Relaxed structures: MgBr2 on WTe2

In the stack, the two sheets are strained by up to about 3% to share a cell.

The stack (Br32Mg16Te38W19), relaxed in r2SCAN+rVV10:
105
Lattice="15.3666 0 0 7.6833 13.3079 0 0 0 24.3196" pbc="T T F"
Te 13.346 0.233 6.99
Te 7.284 0.933 6.991
Te 1.217 1.637 6.99
Te 10.519 2.335 6.99
Te 4.451 3.035 6.99
Te 13.753 3.735 6.991
Te 7.686 4.437 6.989
Te 16.989 5.136 6.99
Te 10.922 5.839 6.991
Te 4.856 6.537 6.991
Te 14.157 7.237 6.99
Te 8.092 7.939 6.99
Te 17.393 8.64 6.99
Te 11.327 9.339 6.99
Te 20.628 10.039 6.99
Te 14.56 10.741 6.991
Te 8.498 11.439 6.99
Te 17.797 12.141 6.99
Te 11.731 12.843 6.991
W 0.002 0.001 8.79
W 9.308 0.701 8.796
W 3.238 1.402 8.797
W 12.541 2.102 8.797
W 6.472 2.799 8.794
W 15.774 3.506 8.797
W 9.71 4.204 8.793
W 3.645 4.902 8.797
W 12.942 5.6 8.796
W 6.877 6.307 8.795
W 16.181 7.004 8.793
W 10.112 7.707 8.797
W 19.416 8.406 8.797
W 13.347 9.105 8.795
W 7.283 9.804 8.796
W 16.582 10.511 8.794
W 10.524 11.207 8.795
W 19.816 11.904 8.797
W 13.751 12.609 8.797
Te 13.346 0.227 10.599
Te 7.289 0.933 10.601
Te 1.21 1.637 10.598
Te 10.52 2.341 10.6
Te 4.452 3.032 10.605
Te 13.753 3.735 10.608
Te 7.684 4.434 10.59
Te 16.993 5.139 10.603
Te 10.919 5.841 10.604
Te 4.855 6.537 10.606
Te 14.16 7.232 10.594
Te 8.091 7.938 10.606
Te 17.39 8.645 10.594
Te 11.328 9.339 10.607
Te 20.63 10.038 10.606
Te 14.557 10.737 10.601
Te 8.501 11.443 10.59
Te 17.795 12.142 10.607
Te 11.73 12.846 10.606
Br 2.24 1.276 14.319
Br 6.067 1.281 14.316
Br 9.909 1.272 14.316
Br 13.759 1.287 14.319
Br 4.15 4.61 14.311
Br 7.999 4.608 14.333
Br 11.838 4.603 14.313
Br 15.672 4.603 14.314
Br 6.073 7.934 14.31
Br 9.916 7.931 14.309
Br 13.753 7.942 14.325
Br 17.6 7.924 14.327
Br 7.987 11.258 14.331
Br 11.835 11.257 14.312
Br 15.683 11.261 14.317
Br 19.519 11.263 14.311
Mg 0.295 0.169 15.82
Mg 4.137 0.168 15.819
Mg 7.979 0.168 15.819
Mg 11.82 0.168 15.819
Mg 2.216 3.496 15.819
Mg 6.057 3.495 15.82
Mg 9.9 3.495 15.82
Mg 13.741 3.496 15.819
Mg 4.137 6.822 15.819
Mg 7.979 6.823 15.82
Mg 11.819 6.822 15.819
Mg 15.662 6.822 15.82
Mg 6.057 10.149 15.819
Mg 9.9 10.148 15.82
Mg 13.741 10.149 15.82
Mg 17.583 10.15 15.82
Br 4.152 2.389 17.317
Br 7.994 2.387 17.317
Br 11.835 2.387 17.316
Br 15.679 2.388 17.317
Br 6.072 5.715 17.316
Br 9.917 5.716 17.317
Br 13.756 5.715 17.316
Br 17.598 5.713 17.317
Br 7.995 9.04 17.317
Br 11.834 9.042 17.318
Br 15.678 9.042 17.317
Br 19.52 9.042 17.316
Br 9.915 12.368 17.316
Br 13.757 12.368 17.315
Br 17.599 12.368 17.318
Br 21.439 12.37 17.317
